Relaxed point defects in ScTiHf6N10 (C2/m)

Each is one defect in a periodic cell, named by the atoms that it adds and removes. Nearby atoms may have rearranged, and its site needn't be the most stable one. Unless it was free, the lattice is the bulk crystal's, which may come from another functional.

One interstitial He atom (HeHf30N50Sc5Ti5), relaxed in r2SCAN with the lattice free:
91
Lattice="5.1609 7.6922 -0.0123 -5.1609 7.6922 0.0124 10.2218 0 13.1874" pbc="T T T"
N 1.454 1.539 0.6
N 1.477 4.605 0.565
N 1.477 10.778 0.565
N 1.454 13.844 0.6
N 1.377 7.691 0.746
Hf 2.814 6.103 1.446
Hf 2.814 9.28 1.446
Hf 2.697 3.073 1.489
Hf -2.483 7.691 1.487
Hf 2.697 12.31 1.489
N 4.19 4.601 2.036
N -0.974 6.13 1.979
N 4.205 7.691 2.016
N -0.974 9.253 1.979
N 4.19 10.782 2.036
Hf 0.391 7.691 2.577
N 1.619 3.085 3.326
N 1.675 6.115 3.289
N 6.803 7.691 3.308
N 1.675 9.267 3.289
N 1.619 12.298 3.326
Hf 0.079 4.656 3.412
Hf 5.267 6.146 3.376
Hf 5.267 9.237 3.376
Hf 0.079 10.727 3.412
He 0.289 7.691 4.458
N 4.171 4.634 4.748
N 4.176 7.691 4.727
N 4.171 10.749 4.748
N 4.121 1.657 4.82
N 4.121 13.725 4.821
Hf 2.636 6.164 5.149
Hf 7.89 7.691 5.088
Hf 2.636 9.219 5.149
Hf 2.602 3.097 5.155
Hf 2.602 12.285 5.155
N 6.477 3.057 5.986
N 6.494 6.169 5.963
N 6.494 9.213 5.963
N 6.477 12.326 5.987
N 1.399 7.691 6.122
Ti 5.099 1.564 6.592
Ti 5.076 4.624 6.625
Ti 5.137 7.691 6.588
Ti 5.076 10.759 6.625
Ti 5.099 13.819 6.592
N 3.743 6.149 7.237
N 8.893 7.691 7.208
N 3.743 9.234 7.237
N 3.737 3.096 7.271
N 3.737 12.286 7.271
Hf 7.591 6.152 8.042
Hf 7.591 9.23 8.042
Hf 7.57 3.071 8.069
Hf 2.406 7.691 8.063
Hf 7.57 12.312 8.069
N 6.039 1.547 8.504
N 6.047 4.619 8.471
N 6.046 7.691 8.457
N 6.047 10.764 8.471
N 6.038 13.836 8.505
Hf 10.114 4.615 9.832
Hf 4.977 6.149 9.827
Hf 10.126 7.691 9.837
Hf 4.977 9.234 9.827
Hf 10.114 10.768 9.832
N 8.599 3.063 9.873
N 8.589 6.153 9.866
N 3.453 7.691 9.899
N 8.589 9.23 9.866
N 8.599 12.32 9.873
N 6.044 4.615 11.164
N 11.222 6.17 11.164
N 6.047 7.691 11.16
N 11.222 9.212 11.164
N 6.044 10.767 11.164
Hf 12.709 7.691 11.641
Hf 7.515 3.083 11.702
Hf 7.506 6.158 11.688
Hf 7.506 9.224 11.688
Hf 7.515 12.3 11.702
N 8.778 7.691 12.546
N 8.766 1.529 12.599
N 8.788 4.615 12.552
N 8.788 10.768 12.552
N 8.766 13.854 12.599
Sc 10.213 6.112 13.098
Sc 10.213 9.271 13.098
Sc 10.247 3.084 13.168
Sc 5.076 7.691 13.188
Sc 10.247 12.299 13.168
